Relaxed structures from a DFT study of these cases:
- an O vacancy near the interface of amorphous SiO2 on amorphous InGaZnO4
- an O vacancy with added H near the interface of amorphous SiO2 on amorphous InGaZnO4

They can include metastable forms and reference structures, such as a clean host or a free molecule. Learned potentials proposed many of the starting structures, and made any amorphous part.

A periodic cell (Ga20HIn20O149Si35Zn20, charge +1), relaxed in HSE06:
245
Lattice="11 0 0 0 11 0 0 0 26.3236" pbc="T T T"
O 6.521 4.432 0.114
O 7.668 9.959 0.174
O 4.745 10.185 0.238
O 6.925 1.751 0.313
O 4.551 2.668 0.293
Zn 8.929 2.068 0.564
Zn 0.361 5.858 0.567
O 1.557 7.489 0.579
Ga 6.309 0.1 0.765
O 2.049 10.442 0.9
In 5.451 5.957 1.021
O 9.447 6.034 1.07
O 6.777 7.495 1.088
O 10.045 9.164 1.151
Ga 0.963 8.88 1.891
In 2.094 1.488 1.96
In 8.75 7.691 1.954
O 9.025 3.172 2.128
O 0.916 4.768 2.166
O 6.068 10.862 2.536
O 4.409 5.459 2.67
Zn 4.55 9.538 2.677
Ga 10.624 3.618 2.861
O 2.735 8.602 2.854
Zn 2.668 4.523 2.956
O 10.856 7.537 3.051
O 0.451 2.006 3.168
O 5.989 2.899 3.154
O 3.453 0.166 3.269
O 0.593 10.158 3.3
Zn 7.844 2.521 3.479
O 3.096 2.773 3.578
O 8.172 8.651 3.696
Ga 5.616 4.556 3.836
Zn 3.625 7.184 3.862
Zn 7.395 10.373 3.918
In 5.05 1.282 4.043
O 7.039 5.705 3.958
Zn 0.55 6.035 4.069
Ga 2.221 10.053 4.133
O 5.145 8.319 4.249
O 8.574 0.895 4.273
O 10.3 4.506 4.507
In 10.671 0.688 4.625
O 2.45 5.817 4.556
In 10.01 8.401 4.761
Zn 6.87 7.495 4.88
Ga 2.59 2.272 5.274
O 6.144 10.964 5.303
O 1.756 0.647 5.409
In 8.385 5.012 5.436
O 4.789 4.663 5.472
O 7.289 3.22 5.557
O 2.638 9.111 5.657
O 8.72 7.037 5.809
O 4.299 1.964 5.938
O 10.57 9.973 5.864
O 0.29 7.078 5.983
Zn 5.044 9.381 5.985
Ga 3.136 5.064 6.223
O 10.153 1.914 6.309
O 1.877 3.638 6.325
In 7.982 1.347 6.388
Zn 10.878 3.708 6.373
Ga 1.835 7.783 6.63
Ga 5.63 3.587 6.771
O 6.284 8.011 6.92
O 9.494 4.867 7.279
O 2.972 6.522 7.278
In 1.989 10.624 7.276
Ga 10.018 6.725 7.404
O 8.143 10.623 7.534
O 6.157 1.915 7.619
O 6.65 4.975 7.643
O 4.226 10.203 7.57
Ga 4.549 1.011 7.686
Zn 10.022 9.977 7.722
O 4.015 4.034 7.916
Ga 7.547 8.921 7.896
O 2.781 1.376 8.148
O 9.251 8.208 8.23
O 1.599 8.748 8.221
Zn 10.402 1.768 8.39
O 8.522 2.305 8.434
Zn 5.751 6.678 8.385
O 0.354 0.102 8.522
Ga 2.428 3.13 8.464
Ga 7.967 4.082 8.633
O 0.401 6.267 8.696
O 0.59 3.362 8.752
Ga 6.842 1.514 9.397
In 2.315 7.018 9.388
O 4.362 7.665 9.44
Ga 10.79 4.811 9.611
O 6.852 9.106 9.606
O 5.054 0.74 9.659
In 4.762 9.644 9.733
O 6.649 3.34 9.927
Zn 4.859 4.139 9.861
O 8.962 4.978 9.909
Zn 0.944 9.714 10.055
O 3.155 3.067 10.255
O 6.278 6.128 10.424
O 3.466 5.615 10.556
O 2.878 10.168 10.742
O 7.685 0.733 10.818
In 8.343 9.687 10.928
O 10.294 10.366 10.857
In 3.161 1.168 11.008
O 1.41 8.028 11.088
Ga 7.929 5.866 11.225
O 0.526 5.034 11.291
Ga 4.776 6.748 11.322
O 9.771 2.53 11.428
Zn 2.35 4.317 11.51
O 8.968 7.306 11.672
In 7.751 2.652 11.834
Ga 10.582 0.92 11.853
O 1.285 1.611 11.974
O 4.759 8.505 12.036
O 5.726 2.493 12.327
In 0.149 6.934 12.353
Zn 10.576 3.865 12.597
O 7.606 4.643 12.562
In 2.711 8.93 12.746
O 7.579 9.499 12.838
O 4.573 5.709 13.046
O 3.612 1.151 13.068
O 9.932 0.06 13.413
O 2.451 4.182 13.436
O 2.208 6.872 13.378
Si 5.128 1.547 13.531
Zn 8.523 7.907 13.55
Ga 5.764 9.199 13.53
O 5.927 0.136 13.666
O 10.269 5.512 13.652
O 10.416 8.402 13.682
O 1.375 10.154 13.738
Zn 7.909 0.203 13.803
In 5.976 4.237 13.886
Si 3.128 5.625 13.878
In 1.909 2.066 13.998
O 8.233 2.104 14.004
O 10.864 2.694 14.129
Si 10.845 9.893 14.137
O 6.664 7.759 14.392
O 4.092 9.202 14.507
O 5.144 2.556 14.76
Si 9.48 2.55 14.97
Si 9.78 5.456 15.194
O 8.673 6.649 15.4
O 9.107 4.029 15.526
O 6.378 5.309 15.514
O 3.449 5.626 15.458
Si 7.024 6.735 15.614
O 10.366 10.022 15.693
O 2.088 1.967 15.969
Si 4.062 9.658 16.081
O 9.721 1.536 16.201
O 0.043 5.684 16.155
O 5.391 10.55 16.288
O 2.753 10.483 16.502
O 7.896 10.758 16.468
Si 9.503 10.997 16.645
O 4.408 3.7 17.019
Si 3.621 5.084 16.979
O 6.666 7.404 17.033
Si 2.465 0.962 17.137
O 4.217 8.412 17.081
Si 6.509 0.147 17.262
O 6.306 1.742 17.415
O 2.128 4.918 17.594
Si 0.608 5.448 17.637
Si 4.954 2.501 17.922
O 4.488 6.064 17.935
Si 5.269 7.462 17.852
O 3.778 1.396 17.998
O 1.275 0.863 18.226
O 9.922 10.719 18.166
O 0.564 6.89 18.366
O 10.669 4.425 18.465
O 6.452 10.484 18.739
Si 10.927 0.636 19.049
O 10.095 1.995 19.305
O 5.722 8.019 19.309
O 5.327 3.101 19.385
O 2.582 8.015 19.655
Si 10.392 3.501 19.753
Si 1.148 7.277 19.802
Si 5.851 9.533 19.892
O 4.332 9.886 20.347
O 3.104 3.944 20.509
O 0.153 8.306 20.547
O 0.254 10.942 20.459
O 0.662 3.43 20.738
Si 4.692 3.816 20.662
O 9.174 4.087 20.658
O 1.34 5.954 20.704
O 5.217 5.332 20.895
Si 3.309 8.769 20.895
Si 1.765 4.484 21.194
O 6.719 9.653 21.242
Si 0.592 9.65 21.342
O 2.161 9.544 21.726
O 3.992 7.61 21.81
O 5.02 2.95 21.983
Si 4.949 6.351 22.114
Si 8.837 3.881 22.218
O 7.636 2.824 22.351
O 6.398 6.935 22.467
O 10.795 9.723 22.728
O 6.07 0.732 22.787
O 1.917 4.558 22.805
O 8.861 7.889 22.808
Si 6.733 10.264 22.751
Si 6.197 2.32 22.863
O 8.399 5.279 22.928
O 10.137 3.407 23.06
O 8.308 10.462 23.107
Si 7.798 6.748 23.188
O 4.325 5.497 23.378
Si 9.401 9.314 23.372
O 6.021 9.347 23.857
Si 2.892 5.011 23.991
O 5.985 2.831 24.39
Si 10.414 3.52 24.651
O 2.328 6.333 24.765
O 7.508 6.792 24.805
O 2.94 3.744 25.036
O 9.63 9.181 24.962
O 0.464 2.388 25.175
O 10.748 5.003 25.203
O 2.83 9.07 25.157
O 3.129 0.886 25.275
O 8.929 3.278 25.349
H 0.048 1.526 25.382
In 6.234 8.431 25.606
In 8.496 5.254 25.814
Si 2.738 7.549 25.755
Si 3.046 2.393 25.978
Si 6.012 2.938 25.979
Si 3.152 10.419 26.026
O 4.307 7.249 26.201
O 9.845 0.546 26.299
Si 9.341 10.047 26.294

A periodic cell (Ga20In20O150Si35Zn20), relaxed in r2SCAN:
245
Lattice="11 0 0 0 11 0 0 0 26.3236" pbc="T T T"
O 4.835 10.515 0.01
O 7.662 9.811 0.09
Si 9.326 9.9 0.13
O 6.99 1.821 0.296
O 1.603 1.984 0.45
O 4.962 3.683 0.476
O 1.29 7.679 0.503
Ga 6.445 0.106 0.628
Zn 0.621 5.75 0.614
O 9.818 0.293 0.676
Zn 9.131 1.997 0.656
In 5.301 5.897 0.755
O 3.853 2.838 0.869
O 3.955 7.698 0.905
O 9.846 8.737 1.163
O 9.753 5.718 1.259
O 6.888 7.12 1.315
Ga 0.544 8.546 2.09
In 1.859 1.075 2.219
O 9.067 3.126 2.198
Zn 2.922 3.925 2.241
In 8.697 7.192 2.243
Zn 4.627 9.245 2.18
O 1.144 4.749 2.302
O 6.117 10.722 2.372
O 4.374 5.323 2.607
Ga 10.642 3.708 2.897
O 0.708 10.338 2.94
O 3.438 10.732 2.937
O 6.05 2.795 3.106
O 2.13 8.201 3.053
O 10.585 7.403 3.328
O 0.474 2.129 3.419
O 3.167 2.404 3.497
Zn 7.908 2.42 3.544
Zn 3.523 6.927 3.512
In 4.978 1.106 3.746
Ga 5.652 4.471 3.709
Zn 7.362 10.236 3.83
O 4.936 8.227 3.889
O 8.054 8.445 3.887
O 7.107 5.621 4.026
Ga 2.221 9.781 4.052
O 8.609 0.689 4.243
Zn 0.677 5.969 4.152
O 10.249 4.583 4.543
In 10.702 0.577 4.607
Zn 6.513 7.396 4.616
O 2.448 6.093 4.951
In 9.771 8.258 5.096
O 5.996 10.839 5.107
O 1.912 0.482 5.283
Ga 2.658 2.164 5.261
O 4.855 4.543 5.382
O 7.401 2.988 5.476
O 2.806 8.994 5.639
In 8.24 4.981 5.702
Zn 4.894 9.359 5.74
O 10.945 9.787 5.728
O 4.407 1.889 5.897
O 0.223 6.97 6.146
Zn 10.902 3.624 6.208
Ga 3.26 4.931 6.248
O 10.234 1.79 6.295
O 1.926 3.545 6.271
In 8.053 1.127 6.363
O 8.594 7.043 6.395
Ga 1.968 7.518 6.429
Ga 5.71 3.326 6.603
O 6.106 7.92 6.6
O 8.381 10.096 6.857
In 2.094 10.439 7.186
O 9.613 4.684 7.338
O 6.829 4.654 7.428
O 3.179 6.411 7.394
Ga 4.611 0.881 7.617
O 6.28 1.644 7.61
Ga 7.65 8.532 7.581
Zn 10.186 9.787 7.633
O 4.298 10.076 7.574
Ga 10.114 6.595 7.659
Zn 4.998 7.042 7.847
O 4.114 3.917 7.855
O 2.853 1.267 8.098
O 1.625 8.552 8.088
Zn 10.536 1.648 8.31
O 8.614 2.034 8.442
O 0.462 10.965 8.417
Ga 2.535 3.023 8.476
O 9.376 8.177 8.543
Ga 8.085 3.87 8.561
O 0.702 3.173 8.838
O 0.46 6.048 8.838
O 6.926 9.114 9.245
In 2.256 7.002 9.438
Ga 6.888 1.394 9.471
O 4.327 7.682 9.503
O 5.109 0.684 9.725
Ga 10.833 4.554 9.724
Zn 5.007 4.246 9.762
In 4.883 9.611 9.766
O 6.735 3.247 9.86
O 8.984 4.848 9.889
Zn 1.038 9.732 10.002
O 3.308 3.05 10.236
O 6.22 5.939 10.475
O 3.44 5.611 10.551
In 8.558 9.232 10.58
O 10.329 10.348 10.698
O 2.913 10.145 10.754
O 7.779 0.694 10.935
In 3.284 1.149 11.004
O 1.381 8.062 11.097
Ga 7.921 5.786 11.152
O 9.87 2.587 11.34
Ga 4.774 6.7 11.323
O 0.591 4.95 11.363
Zn 2.442 4.244 11.5
O 9.022 7.216 11.546
Ga 10.607 0.91 11.685
In 7.817 2.742 11.77
O 1.341 1.552 11.907
O 4.765 8.473 12.015
O 5.766 2.527 12.313
In 0.208 6.872 12.362
O 7.525 9.331 12.438
O 7.691 4.677 12.607
Zn 10.636 3.836 12.67
In 2.718 8.975 12.742
Zn 7.947 0.19 13.012
O 3.694 1.128 13.088
O 4.592 5.703 13.059
O 9.943 0.049 13.236
O 2.472 4.168 13.433
O 2.226 6.883 13.359
Zn 8.511 7.927 13.423
Ga 5.816 9.214 13.438
O 6.039 0.112 13.544
Si 5.229 1.538 13.521
O 10.382 8.399 13.583
O 10.302 5.504 13.695
O 1.345 10.158 13.8
In 1.915 1.989 13.939
O 8.251 2.043 13.852
In 6.032 4.238 13.908
Si 3.136 5.621 13.867
O 10.871 2.617 14.141
Si 10.774 9.899 14.068
O 6.788 7.914 14.43
O 4.155 9.302 14.474
O 5.3 2.504 14.79
Si 9.426 2.478 14.897
Si 9.757 5.414 15.221
O 9.046 3.975 15.441
O 6.311 5.449 15.482
O 3.411 5.691 15.453
O 8.686 6.628 15.462
Si 7.053 6.827 15.639
O 10.147 10.002 15.575
O 2.285 2.171 15.882
Si 4.122 9.806 16.037
O 9.615 1.502 16.168
O 10.998 5.594 16.23
O 5.418 10.737 16.303
O 2.809 10.65 16.429
Si 9.448 10.972 16.67
O 7.868 10.738 16.89
O 4.482 3.825 16.995
Si 3.628 5.176 16.973
Si 2.573 1.144 17.058
O 6.664 7.493 17.064
O 4.229 8.56 17.054
Si 6.441 0.272 17.429
O 6.347 1.889 17.596
O 2.159 4.995 17.632
Si 0.61 5.43 17.703
Si 5.243 7.584 17.848
O 4.461 6.188 17.926
O 3.824 1.55 18.022
Si 4.978 2.681 17.999
O 1.334 1.104 18.075
O 10.157 10.675 18.088
O 0.452 6.869 18.448
O 10.796 4.319 18.543
O 6.107 10.656 18.904
Si 0.111 0.634 18.964
O 5.586 8.132 19.339
O 10.227 1.902 19.406
O 5.196 3.393 19.454
Si 10.514 3.412 19.842
Si 0.868 7.309 19.934
O 2.385 7.897 19.929
Si 5.545 9.617 19.991
O 0.648 10.916 20.295
O 4.008 9.878 20.473
O 9.161 3.896 20.582
O 3.07 4.534 20.611
O 10.892 8.432 20.576
Si 4.634 4.17 20.737
O 0.761 3.454 20.895
O 0.843 6.018 20.901
O 5.385 5.58 21.073
Si 3.084 8.723 21.137
Si 1.66 4.712 21.369
O 6.378 9.676 21.389
Si 0.409 9.757 21.371
O 4.838 3.231 22.045
O 3.977 7.701 22.041
O 1.876 9.388 22.017
Si 8.81 4.124 22.125
O 6.199 1.091 22.302
O 8.555 5.695 22.311
Si 5.037 6.514 22.355
O 10.332 10.269 22.47
O 7.464 3.363 22.573
O 8.862 8.21 22.74
Si 6.297 10.558 22.744
Si 6.08 2.592 22.836
O 6.425 7.156 22.891
O 10.068 3.704 23.038
O 1.915 4.932 22.96
Si 8.016 6.918 23.16
Si 9.182 9.634 23.416
O 4.414 5.559 23.532
O 7.728 10.386 23.516
O 5.009 10.234 23.723
Si 2.985 5.087 24.169
O 0.893 2.355 24.382
O 5.785 2.593 24.434
Si 10.709 3.442 24.505
O 3.1 0.855 24.824
O 8.214 6.745 24.766
O 3.006 3.65 24.923
O 9.765 9.544 24.921
Si 3.95 10.459 24.974
O 0.088 4.87 25.232
O 2.993 9.114 25.183
Si 2.258 2.204 25.304
O 2.74 6.303 25.28
O 9.39 3.027 25.392
In 6.543 8.027 25.672
Si 6.231 3.07 25.903
In 8.915 5.102 25.852
O 6.955 4.503 25.992
Si 2.763 7.759 26.096
